Relaxed structures from a DFT study of O in place of N at the 180° domain wall on (10-10) in wurtzite AlN

They can include metastable forms and reference structures, such as a clean host or a free molecule. Learned potentials proposed many of the starting structures, and made any amorphous part.

The defect with the wall at one place (Al108N107O, charge +1), relaxed in r2SCAN+rVV10:
216
Lattice="10.0516 0 0 0 9.1249 0 0.0001 1.5206 23.7574" pbc="T T T"
N 2.67 2.197 0.924
Al 4.58 2.197 0.931
N 7.697 2.197 0.924
Al 9.606 2.197 0.93
N 2.67 5.239 0.923
Al 4.579 5.239 0.93
N 7.697 5.239 0.924
Al 9.606 5.239 0.929
N 2.67 8.281 0.924
Al 4.58 8.281 0.931
N 7.697 8.281 0.924
Al 9.606 8.281 0.929
N 0.176 0.677 1.771
Al 2.053 0.677 1.765
N 5.202 0.677 1.772
Al 7.079 0.677 1.764
N 0.176 3.719 1.771
Al 2.053 3.718 1.764
N 5.202 3.719 1.772
Al 7.079 3.718 1.764
N 0.176 6.76 1.771
Al 2.053 6.76 1.764
N 5.202 6.76 1.771
Al 7.079 6.76 1.764
N 2.68 0.676 3.528
Al 4.569 0.677 3.533
N 7.706 0.677 3.528
Al 9.595 0.677 3.533
N 2.68 3.719 3.528
Al 4.569 3.718 3.533
N 7.706 3.719 3.527
Al 9.595 3.719 3.533
N 2.68 6.76 3.528
Al 4.569 6.76 3.533
N 7.706 6.76 3.527
Al 9.595 6.76 3.532
N 0.167 2.198 4.404
Al 2.056 2.198 4.396
N 5.193 2.198 4.404
Al 7.082 2.198 4.395
N 0.167 5.239 4.404
Al 2.056 5.239 4.396
N 5.193 5.239 4.404
Al 7.082 5.239 4.395
N 0.167 8.28 4.404
Al 2.056 8.28 4.396
N 5.193 8.281 4.404
Al 7.082 8.281 4.395
N 2.689 2.198 6.16
Al 4.566 2.198 6.164
N 7.715 2.198 6.159
Al 9.591 2.198 6.164
N 2.688 5.24 6.161
Al 4.565 5.239 6.165
N 7.715 5.239 6.159
Al 9.591 5.24 6.165
N 2.688 8.28 6.161
Al 4.565 8.28 6.165
N 7.715 8.28 6.159
Al 9.591 8.28 6.165
N 0.157 0.677 7.008
Al 2.067 0.677 6.998
N 5.183 0.677 7.007
Al 7.092 0.677 6.997
N 0.157 3.718 7.008
Al 2.067 3.718 6.998
N 5.183 3.719 7.007
Al 7.092 3.719 6.997
N 0.156 6.76 7.011
Al 2.066 6.76 7.001
N 5.183 6.76 7.008
Al 7.092 6.76 6.998
Al 0.253 0.676 8.851
N 2.161 0.676 8.857
Al 5.279 0.676 8.851
N 7.188 0.676 8.855
Al 0.253 3.719 8.851
N 2.161 3.719 8.857
Al 5.279 3.719 8.851
N 7.188 3.719 8.855
Al 0.252 6.76 8.855
N 2.159 6.76 8.86
Al 5.278 6.76 8.851
N 7.188 6.76 8.856
Al 2.784 2.197 9.682
N 4.66 2.198 9.704
Al 7.806 2.198 9.681
N 9.684 2.198 9.707
Al 2.781 5.239 9.687
N 4.658 5.239 9.705
Al 7.806 5.239 9.684
N 9.684 5.237 9.711
Al 2.781 8.281 9.687
N 4.658 8.281 9.705
Al 7.806 8.281 9.684
N 9.684 8.283 9.711
Al 0.282 2.198 11.446
N 2.165 2.198 11.459
Al 5.299 2.198 11.452
N 7.187 2.198 11.457
Al 0.274 5.241 11.455
N 2.159 5.236 11.464
Al 5.299 5.241 11.453
N 7.188 5.239 11.459
Al 0.274 8.279 11.455
N 2.159 8.283 11.464
Al 5.299 8.279 11.453
N 7.188 8.281 11.459
Al 2.789 3.717 12.323
N 4.679 3.718 12.338
Al 7.806 3.718 12.316
N 9.702 3.705 12.349
Al 2.785 6.76 12.328
N 4.676 6.76 12.335
Al 7.808 6.76 12.326
N 9.702 6.76 12.342
Al 2.79 9.803 12.323
N 4.68 9.802 12.338
Al 7.807 9.802 12.316
N 9.702 9.815 12.349
N 2.159 3.706 14.098
Al 5.306 3.724 14.084
N 7.214 3.717 14.09
Al 0.298 3.764 14.063
Al 0.277 6.76 14.09
N 2.164 6.76 14.093
Al 5.301 6.76 14.085
N 7.195 6.76 14.09
Al 0.299 9.756 14.063
N 2.159 9.813 14.098
Al 5.306 9.796 14.084
N 7.214 9.803 14.09
Al 2.818 2.197 14.966
N 4.702 2.197 14.966
Al 7.74 2.197 14.966
O 9.707 2.198 14.966
Al 2.794 5.242 14.97
N 4.683 5.237 14.965
Al 7.81 5.246 14.972
N 9.705 5.225 14.974
Al 2.795 8.277 14.97
N 4.683 8.283 14.965
Al 7.81 8.274 14.972
N 9.705 8.294 14.974
N 2.159 2.197 16.705
Al 5.306 2.197 16.732
N 7.213 2.197 16.718
Al 0.284 5.246 16.732
N 2.169 5.239 16.721
Al 5.3 5.24 16.727
N 7.192 5.239 16.721
Al 0.284 8.273 16.732
N 2.169 8.281 16.721
Al 5.3 8.279 16.727
N 7.192 8.281 16.721
Al 0.299 2.197 16.778
Al 2.793 3.722 17.604
N 4.681 3.715 17.596
Al 7.809 3.727 17.609
N 9.703 3.714 17.579
Al 2.791 6.76 17.607
N 4.679 6.76 17.598
Al 7.809 6.76 17.608
N 9.702 6.76 17.597
Al 2.793 9.797 17.604
N 4.681 9.805 17.596
Al 7.809 9.793 17.609
N 9.703 9.806 17.579
N 2.159 3.716 19.347
N 2.159 9.803 19.348
Al 0.269 3.719 19.364
Al 5.294 3.718 19.366
N 7.187 3.717 19.352
Al 0.269 6.76 19.365
N 2.159 6.76 19.353
Al 5.293 6.76 19.364
N 7.185 6.76 19.355
Al 0.269 9.8 19.365
Al 5.294 9.801 19.366
N 7.187 9.802 19.353
Al 2.784 2.197 20.234
N 4.671 2.197 20.23
Al 7.809 2.197 20.236
N 9.697 2.197 20.223
Al 2.783 5.239 20.233
N 4.67 5.238 20.23
Al 7.807 5.24 20.236
N 9.696 5.237 20.225
Al 2.784 8.281 20.233
N 4.67 8.281 20.23
Al 7.807 8.28 20.236
N 9.696 8.282 20.225
Al 0.267 2.197 22
N 2.144 2.197 21.983
Al 5.293 2.197 22.003
N 7.17 2.197 21.984
Al 0.267 5.238 22
N 2.144 5.238 21.983
Al 5.292 5.239 22.002
N 7.17 5.239 21.985
Al 0.267 8.281 22
N 2.144 8.281 21.983
Al 5.292 8.281 22.002
N 7.17 8.281 21.985
Al 2.765 3.718 22.835
N 4.674 3.718 22.833
Al 7.79 3.718 22.836
N 9.699 3.718 22.831
Al 2.764 6.76 22.834
N 4.673 6.76 22.832
Al 7.79 6.76 22.836
N 9.699 6.76 22.83
Al 2.765 9.802 22.835
N 4.674 9.802 22.833
Al 7.79 9.801 22.836
N 9.699 9.802 22.831

The defect with the wall at one place (Al108N107O, charge +1), relaxed in r2SCAN+rVV10:
216
Lattice="10.0516 0 0 0 9.1249 0 0.0001 1.5206 23.7574" pbc="T T T"
N 2.692 2.197 0.93
Al 4.602 2.197 0.927
N 7.72 2.197 0.935
Al 9.628 2.197 0.93
N 2.692 5.238 0.929
Al 4.601 5.238 0.926
N 7.719 5.238 0.932
Al 9.627 5.238 0.926
N 2.692 8.28 0.929
Al 4.601 8.281 0.926
N 7.719 8.28 0.932
Al 9.627 8.281 0.926
N 0.196 0.674 1.786
Al 2.074 0.676 1.759
N 5.221 0.676 1.78
Al 7.098 0.676 1.762
N 0.196 3.72 1.786
Al 2.074 3.717 1.759
N 5.221 3.718 1.78
Al 7.098 3.718 1.762
N 0.195 6.759 1.782
Al 2.074 6.759 1.756
N 5.22 6.759 1.779
Al 7.096 6.759 1.757
N 2.691 0.676 3.534
Al 4.581 0.678 3.528
N 7.72 0.673 3.539
Al 9.606 0.678 3.53
N 2.691 3.718 3.534
Al 4.581 3.716 3.528
N 7.72 3.72 3.539
Al 9.606 3.716 3.53
N 2.692 6.759 3.531
Al 4.581 6.759 3.527
N 7.715 6.759 3.534
Al 9.597 6.759 3.52
N 0.178 2.197 4.417
Al 2.072 2.197 4.4
N 5.203 2.197 4.41
Al 7.095 2.197 4.402
Al 2.073 5.239 4.391
N 5.2 5.239 4.413
Al 7.09 5.24 4.398
N 0.177 5.252 4.424
N 0.177 8.267 4.424
Al 2.073 8.28 4.391
N 5.2 8.28 4.413
Al 7.09 8.278 4.398
Al 9.581 5.193 6.138
Al 9.581 8.325 6.138
N 2.684 2.197 6.165
Al 4.578 2.197 6.16
N 7.715 2.197 6.168
Al 9.602 2.197 6.165
N 2.665 5.24 6.165
Al 4.572 5.232 6.158
N 7.72 5.251 6.173
N 2.665 8.278 6.165
Al 4.572 8.286 6.158
N 7.72 8.268 6.173
N 0.174 0.662 7.048
Al 2.069 0.683 7.047
N 5.196 0.674 7.039
Al 7.085 0.679 7.045
N 0.174 3.731 7.048
Al 2.069 3.71 7.047
N 5.196 3.72 7.039
Al 7.085 3.715 7.045
O 0.171 6.759 7.041
Al 2.139 6.759 7.041
N 5.177 6.759 7.041
Al 7.06 6.759 7.041
N 2.687 0.676 8.796
Al 4.579 0.678 8.802
N 7.71 0.676 8.795
Al 9.595 0.684 8.807
N 2.687 3.718 8.796
Al 4.579 3.716 8.802
N 7.71 3.718 8.795
Al 9.595 3.71 8.807
N 2.666 6.759 8.793
Al 4.573 6.759 8.807
N 7.72 6.759 8.78
Al 9.58 6.759 8.853
N 0.177 2.197 9.671
Al 2.07 2.197 9.683
N 5.2 2.197 9.672
Al 7.088 2.197 9.682
N 0.176 5.243 9.653
Al 2.07 5.23 9.684
N 5.198 5.242 9.671
Al 7.086 5.234 9.679
N 0.176 8.276 9.654
Al 2.07 8.289 9.684
N 5.198 8.277 9.671
Al 7.086 8.284 9.679
N 2.694 2.197 11.43
Al 4.586 2.197 11.439
N 7.72 2.197 11.428
Al 9.61 2.197 11.44
N 2.692 5.239 11.427
Al 4.585 5.238 11.441
N 7.72 5.24 11.422
Al 9.61 5.237 11.439
N 2.692 8.28 11.427
Al 4.585 8.28 11.441
N 7.72 8.278 11.422
Al 9.61 8.281 11.439
N 0.184 3.719 12.3
Al 2.072 3.717 12.311
N 5.209 3.718 12.305
Al 7.096 3.718 12.308
N 0.182 6.759 12.298
Al 2.071 6.759 12.31
N 5.208 6.759 12.305
Al 7.095 6.759 12.309
N 0.184 9.799 12.3
Al 2.072 9.802 12.311
N 5.209 9.8 12.305
Al 7.096 9.801 12.308
N 2.71 3.718 14.06
Al 4.587 3.718 14.077
N 7.736 3.718 14.058
Al 9.613 3.718 14.075
N 2.709 6.759 14.059
Al 4.587 6.759 14.078
N 7.736 6.759 14.057
Al 9.612 6.759 14.075
N 2.71 9.8 14.06
Al 4.587 9.801 14.077
N 7.736 9.8 14.058
Al 9.613 9.8 14.075
N 0.181 2.197 14.905
Al 2.09 2.197 14.91
N 5.207 2.197 14.908
Al 7.115 2.197 14.909
N 0.181 5.239 14.906
Al 2.089 5.239 14.911
N 5.206 5.239 14.908
Al 7.115 5.239 14.91
N 0.181 8.28 14.906
Al 2.089 8.28 14.911
N 5.206 8.28 14.908
Al 7.114 8.28 14.91
Al 0.274 2.197 16.761
N 2.183 2.197 16.756
Al 5.301 2.197 16.763
N 7.21 2.197 16.756
Al 0.274 5.239 16.762
N 2.183 5.238 16.756
Al 5.301 5.238 16.763
N 7.21 5.238 16.756
Al 0.274 8.28 16.762
N 2.183 8.28 16.756
Al 5.301 8.28 16.763
N 7.21 8.28 16.756
Al 2.801 3.717 17.596
N 4.678 3.717 17.604
Al 7.827 3.718 17.596
N 9.704 3.717 17.603
Al 2.801 6.759 17.597
N 4.678 6.759 17.604
Al 7.827 6.759 17.597
N 9.704 6.759 17.604
Al 2.801 9.801 17.596
N 4.678 9.801 17.604
Al 7.827 9.801 17.596
N 9.704 9.801 17.603
Al 0.285 3.717 19.365
N 2.174 3.717 19.359
Al 5.311 3.717 19.365
N 7.2 3.717 19.36
Al 0.285 6.759 19.365
N 2.174 6.759 19.36
Al 5.311 6.759 19.365
N 7.2 6.759 19.36
Al 0.285 9.801 19.365
N 2.174 9.801 19.36
Al 5.311 9.801 19.365
N 7.2 9.801 19.36
Al 2.798 2.197 20.228
N 4.688 2.197 20.236
Al 7.824 2.197 20.229
N 9.713 2.197 20.237
Al 2.798 5.238 20.228
N 4.688 5.238 20.236
Al 7.824 5.238 20.229
N 9.713 5.238 20.237
Al 2.798 8.28 20.227
N 4.687 8.28 20.236
Al 7.824 8.28 20.228
N 9.713 8.28 20.236
Al 0.289 2.197 21.997
N 2.166 2.197 21.992
Al 5.315 2.197 21.997
N 7.192 2.197 21.993
Al 0.289 5.238 21.997
N 2.166 5.238 21.991
Al 5.315 5.238 21.997
N 7.192 5.238 21.993
Al 0.289 8.28 21.997
N 2.166 8.28 21.991
Al 5.315 8.28 21.997
N 7.192 8.28 21.992
Al 2.788 3.717 22.83
N 4.697 3.717 22.84
Al 7.814 3.717 22.833
N 9.724 3.717 22.844
Al 2.788 6.759 22.829
N 4.697 6.759 22.839
Al 7.813 6.759 22.831
N 9.723 6.759 22.84
Al 2.788 9.801 22.829
N 4.697 9.801 22.839
Al 7.813 9.801 22.831
N 9.723 9.801 22.84

The defect with the wall at one place (Al108N107O, charge +1), relaxed in r2SCAN+rVV10:
216
Lattice="10.0516 0 0 0 9.1249 0 0.0001 1.5206 23.7574" pbc="T T T"
N 2.672 2.198 0.926
Al 4.582 2.198 0.928
N 7.699 2.198 0.925
Al 9.608 2.198 0.927
N 2.672 5.239 0.925
Al 4.582 5.239 0.928
N 7.699 5.239 0.925
Al 9.608 5.239 0.927
N 2.673 8.281 0.926
Al 4.582 8.281 0.928
N 7.699 8.281 0.926
Al 9.608 8.281 0.928
N 0.178 0.677 1.773
Al 2.055 0.677 1.761
N 5.204 0.677 1.773
Al 7.081 0.677 1.761
N 0.178 3.719 1.773
Al 2.055 3.719 1.762
N 5.204 3.719 1.773
Al 7.081 3.719 1.761
N 0.178 6.76 1.773
Al 2.055 6.76 1.762
N 5.204 6.76 1.773
Al 7.081 6.76 1.761
N 2.681 0.677 3.529
Al 4.571 0.677 3.53
N 7.707 0.677 3.528
Al 9.596 0.677 3.53
N 2.681 3.719 3.529
Al 4.57 3.719 3.53
N 7.707 3.719 3.529
Al 9.596 3.719 3.531
N 2.681 6.76 3.529
Al 4.57 6.76 3.53
N 7.707 6.76 3.529
Al 9.596 6.76 3.531
N 0.168 2.198 4.406
Al 2.057 2.199 4.393
N 5.194 2.198 4.405
Al 7.083 2.198 4.391
N 0.168 5.24 4.409
Al 2.057 5.24 4.395
N 5.193 5.24 4.406
Al 7.082 5.24 4.393
N 0.168 8.281 4.406
Al 2.058 8.281 4.393
N 5.194 8.281 4.405
Al 7.083 8.281 4.391
N 2.689 2.199 6.161
Al 4.567 2.199 6.162
N 7.715 2.198 6.16
Al 9.591 2.198 6.161
N 2.687 5.24 6.165
Al 4.565 5.24 6.163
N 7.715 5.24 6.16
Al 9.591 5.24 6.165
N 2.689 8.28 6.161
Al 4.567 8.28 6.162
N 7.715 8.281 6.16
Al 9.591 8.281 6.161
N 0.158 0.677 7.01
Al 2.071 0.677 6.993
N 5.182 0.677 7.008
Al 7.09 0.677 6.992
N 0.154 3.717 7.015
Al 2.066 3.718 7
N 5.184 3.719 7.009
Al 7.092 3.719 6.994
N 0.154 6.763 7.015
Al 2.066 6.761 7
N 5.184 6.761 7.009
Al 7.092 6.76 6.994
Al 0.265 0.677 8.845
Al 5.281 0.677 8.849
Al 5.282 3.721 8.85
Al 5.282 6.759 8.85
N 2.167 0.677 8.855
N 7.191 0.677 8.853
Al 0.254 3.72 8.854
N 2.16 3.716 8.862
N 7.194 3.718 8.854
Al 0.254 6.759 8.854
N 2.16 6.763 8.862
N 7.194 6.761 8.854
Al 2.79 2.197 9.683
N 4.666 2.198 9.707
Al 7.808 2.198 9.676
N 9.689 2.185 9.721
Al 2.785 5.24 9.688
N 4.662 5.24 9.704
Al 7.809 5.24 9.686
N 9.687 5.24 9.713
Al 2.79 8.283 9.683
N 4.665 8.281 9.707
Al 7.808 8.282 9.676
N 9.689 8.294 9.721
Al 0.299 2.243 11.435
Al 0.299 8.237 11.435
N 2.156 2.185 11.464
Al 5.307 2.204 11.454
N 7.211 2.196 11.456
Al 0.277 5.239 11.462
N 2.161 5.24 11.46
Al 5.301 5.239 11.456
N 7.192 5.239 11.456
N 2.156 8.294 11.464
Al 5.307 8.275 11.454
N 7.211 8.283 11.456
Al 2.791 3.722 12.335
N 4.681 3.716 12.33
Al 7.806 3.726 12.336
N 9.703 3.705 12.34
Al 2.791 6.758 12.335
N 4.681 6.763 12.33
Al 7.807 6.753 12.337
N 9.703 6.774 12.34
Al 2.816 9.802 12.331
N 4.7 9.802 12.332
Al 7.736 9.802 12.331
O 9.708 9.802 12.332
Al 0.284 3.726 14.099
N 2.168 3.718 14.086
Al 5.3 3.72 14.093
N 7.191 3.718 14.087
Al 0.284 6.753 14.099
N 2.168 6.761 14.087
Al 5.3 6.759 14.093
N 7.191 6.76 14.087
Al 0.3 9.802 14.145
N 2.159 9.802 14.071
Al 5.306 9.802 14.099
N 7.213 9.802 14.085
N 9.703 2.193 14.945
N 9.703 8.285 14.945
Al 2.793 2.202 14.97
N 4.681 2.195 14.962
Al 7.809 2.206 14.975
Al 2.79 5.239 14.973
N 4.678 5.239 14.964
Al 7.808 5.239 14.974
N 9.701 5.239 14.963
Al 2.793 8.277 14.97
N 4.681 8.284 14.962
Al 7.809 8.273 14.975
Al 0.271 2.199 16.729
N 2.159 2.196 16.713
Al 5.296 2.198 16.731
N 7.188 2.197 16.718
Al 0.271 5.239 16.729
N 2.16 5.239 16.718
Al 5.295 5.239 16.729
N 7.186 5.239 16.72
Al 0.271 8.279 16.729
N 2.159 8.283 16.713
Al 5.296 8.281 16.731
N 7.188 8.281 16.718
Al 2.782 3.718 17.604
N 4.671 3.718 17.596
Al 7.805 3.719 17.607
N 9.696 3.717 17.591
Al 2.782 6.76 17.604
N 4.671 6.761 17.596
Al 7.805 6.759 17.607
N 9.696 6.761 17.591
Al 2.783 9.802 17.604
N 4.672 9.802 17.596
Al 7.807 9.802 17.606
N 9.698 9.802 17.589
Al 0.264 3.718 19.36
N 2.155 3.717 19.352
Al 5.289 3.718 19.363
N 7.181 3.718 19.354
Al 0.264 6.761 19.36
N 2.155 6.761 19.352
Al 5.289 6.76 19.363
N 7.181 6.76 19.354
Al 0.264 9.802 19.36
N 2.155 9.802 19.352
Al 5.289 9.802 19.363
N 7.182 9.802 19.354
Al 2.78 2.197 20.232
N 4.668 2.197 20.231
Al 7.806 2.197 20.233
N 9.693 2.197 20.228
Al 2.78 5.239 20.231
N 4.667 5.239 20.23
Al 7.805 5.239 20.232
N 9.693 5.239 20.227
Al 2.78 8.281 20.232
N 4.668 8.281 20.231
Al 7.806 8.281 20.233
N 9.693 8.281 20.228
Al 0.267 2.197 21.997
N 2.144 2.197 21.985
Al 5.292 2.198 21.999
N 7.17 2.197 21.986
Al 0.267 5.239 21.997
N 2.144 5.239 21.985
Al 5.292 5.239 21.998
N 7.17 5.239 21.986
Al 0.267 8.281 21.997
N 2.144 8.281 21.985
Al 5.292 8.281 21.999
N 7.17 8.281 21.986
Al 2.766 3.719 22.833
N 4.674 3.719 22.834
Al 7.792 3.718 22.833
N 9.7 3.718 22.833
Al 2.766 6.76 22.832
N 4.674 6.76 22.834
Al 7.792 6.76 22.833
N 9.7 6.76 22.832
Al 2.766 9.802 22.833
N 4.675 9.802 22.834
Al 7.792 9.802 22.833
N 9.7 9.802 22.833

The defect with the wall at one place (Al108N107O, charge +1), relaxed in r2SCAN+rVV10:
216
Lattice="10.0516 0 0 0 9.1249 0 0.0001 1.5206 23.7574" pbc="T T T"
N 2.675 2.198 0.926
Al 4.584 2.198 0.927
N 7.702 2.198 0.925
Al 9.611 2.198 0.927
N 2.676 5.239 0.926
Al 4.584 5.239 0.927
N 7.702 5.239 0.925
Al 9.611 5.239 0.927
N 2.676 8.281 0.926
Al 4.585 8.281 0.928
N 7.702 8.281 0.925
Al 9.611 8.281 0.927
N 0.181 0.677 1.773
Al 2.059 0.677 1.763
N 5.207 0.677 1.773
Al 7.084 0.677 1.762
N 0.181 3.719 1.773
Al 2.058 3.719 1.763
N 5.207 3.719 1.773
Al 7.084 3.719 1.762
N 0.181 6.76 1.773
Al 2.059 6.76 1.763
N 5.207 6.76 1.773
Al 7.084 6.76 1.762
N 2.686 0.677 3.529
Al 4.573 0.677 3.529
N 7.712 0.677 3.528
Al 9.599 0.677 3.529
N 2.686 3.719 3.529
Al 4.574 3.719 3.529
N 7.712 3.719 3.527
Al 9.599 3.719 3.529
N 2.686 6.76 3.529
Al 4.574 6.76 3.529
N 7.712 6.76 3.528
Al 9.599 6.76 3.529
N 0.173 2.198 4.405
Al 2.065 2.198 4.398
N 5.199 2.198 4.405
Al 7.091 2.198 4.396
N 0.173 5.239 4.408
Al 2.065 5.239 4.4
N 5.199 5.24 4.406
Al 7.091 5.24 4.397
N 0.173 8.281 4.405
Al 2.065 8.281 4.398
N 5.199 8.281 4.405
Al 7.091 8.281 4.396
N 2.685 2.199 6.165
Al 4.577 2.199 6.156
N 7.712 2.199 6.161
Al 9.603 2.199 6.156
N 2.685 5.239 6.168
Al 4.577 5.24 6.158
N 7.712 5.24 6.163
Al 9.604 5.24 6.161
N 2.685 8.28 6.165
Al 4.577 8.281 6.156
N 7.712 8.28 6.161
Al 9.603 8.28 6.156
N 0.174 0.677 7.04
Al 2.063 0.677 7.025
N 5.196 0.677 7.04
Al 7.082 0.677 7.018
N 0.172 3.717 7.047
Al 2.06 3.718 7.029
N 5.196 3.718 7.042
Al 7.084 3.719 7.023
N 0.172 6.762 7.047
Al 2.06 6.761 7.029
N 5.196 6.761 7.042
Al 7.084 6.76 7.023
N 2.695 0.677 8.797
Al 4.576 0.677 8.796
N 7.717 0.677 8.786
Al 9.588 0.677 8.782
N 2.689 3.715 8.802
Al 4.57 3.719 8.796
N 7.719 3.72 8.791
Al 9.592 3.721 8.797
N 2.69 6.764 8.802
Al 4.57 6.76 8.796
N 7.719 6.759 8.791
Al 9.592 6.758 8.797
Al 2.072 2.193 9.631
N 5.193 2.198 9.645
Al 7.099 2.199 9.617
Al 2.07 5.239 9.636
N 5.185 5.239 9.642
Al 7.093 5.239 9.627
Al 2.072 8.286 9.631
N 5.193 8.281 9.645
Al 7.099 8.28 9.617
N 0.149 2.187 9.655
N 0.157 5.239 9.652
N 0.149 8.292 9.655
Al 0.269 2.24 11.474
N 2.146 2.186 11.5
Al 5.295 2.203 11.484
N 7.226 2.195 11.479
Al 0.257 5.239 11.494
N 2.162 5.239 11.493
Al 5.282 5.239 11.486
N 7.194 5.239 11.484
Al 0.269 8.238 11.474
N 2.146 8.292 11.501
Al 5.295 8.276 11.484
N 7.226 8.284 11.479
Al 2.788 3.72 12.329
N 4.666 3.714 12.332
Al 7.805 3.727 12.33
N 9.685 3.709 12.348
Al 2.788 6.759 12.329
N 4.666 6.765 12.332
Al 7.805 6.752 12.33
N 9.685 6.77 12.348
Al 2.81 9.802 12.324
N 4.683 9.802 12.333
Al 7.743 9.802 12.329
O 9.69 9.802 12.337
Al 0.282 3.727 14.106
N 2.164 3.718 14.088
Al 5.297 3.72 14.097
N 7.185 3.718 14.086
Al 0.282 6.752 14.106
N 2.164 6.761 14.088
Al 5.297 6.759 14.097
N 7.186 6.761 14.086
N 2.157 9.802 14.075
Al 5.303 9.802 14.102
N 7.207 9.802 14.084
Al 0.302 9.802 14.159
N 9.698 2.194 14.946
N 9.698 8.285 14.946
Al 2.788 2.203 14.97
N 4.677 2.195 14.962
Al 7.802 2.206 14.974
Al 2.785 5.239 14.972
N 4.674 5.239 14.963
Al 7.802 5.239 14.972
N 9.697 5.239 14.965
Al 2.789 8.276 14.97
N 4.678 8.284 14.962
Al 7.803 8.272 14.974
Al 0.269 2.2 16.732
N 2.157 2.196 16.715
Al 5.294 2.198 16.731
N 7.186 2.197 16.718
Al 0.269 5.239 16.732
N 2.158 5.239 16.72
Al 5.293 5.239 16.73
N 7.183 5.239 16.72
Al 0.269 8.279 16.732
N 2.157 8.283 16.715
Al 5.294 8.281 16.731
N 7.186 8.282 16.719
Al 2.78 3.718 17.604
N 4.67 3.718 17.596
Al 7.803 3.72 17.606
N 9.694 3.717 17.593
Al 2.78 6.76 17.604
N 4.67 6.761 17.596
Al 7.803 6.759 17.606
N 9.694 6.761 17.592
Al 2.781 9.802 17.605
N 4.671 9.802 17.597
Al 7.805 9.802 17.606
N 9.696 9.802 17.59
Al 0.263 3.718 19.361
N 2.155 3.718 19.353
Al 5.288 3.719 19.363
N 7.181 3.718 19.354
Al 0.263 6.761 19.361
N 2.155 6.761 19.353
Al 5.288 6.76 19.363
N 7.181 6.76 19.354
Al 0.264 9.802 19.361
N 2.155 9.802 19.352
Al 5.289 9.802 19.363
N 7.181 9.802 19.354
Al 2.78 2.198 20.232
N 4.668 2.198 20.231
Al 7.806 2.198 20.233
N 9.694 2.197 20.229
Al 2.78 5.239 20.231
N 4.668 5.239 20.231
Al 7.806 5.239 20.232
N 9.693 5.239 20.228
Al 2.78 8.281 20.232
N 4.668 8.281 20.231
Al 7.806 8.281 20.233
N 9.694 8.281 20.229
Al 0.268 2.198 21.998
N 2.145 2.198 21.986
Al 5.294 2.198 21.999
N 7.171 2.198 21.986
Al 0.268 5.239 21.997
N 2.145 5.239 21.985
Al 5.294 5.239 21.998
N 7.171 5.239 21.986
Al 0.268 8.281 21.998
N 2.145 8.281 21.986
Al 5.294 8.281 21.999
N 7.171 8.281 21.986
Al 2.768 3.719 22.833
N 4.676 3.719 22.834
Al 7.793 3.719 22.833
N 9.702 3.719 22.832
Al 2.767 6.76 22.833
N 4.676 6.76 22.833
Al 7.793 6.76 22.833
N 9.702 6.76 22.832
Al 2.768 9.802 22.834
N 4.676 9.802 22.834
Al 7.793 9.802 22.833
N 9.702 9.802 22.833
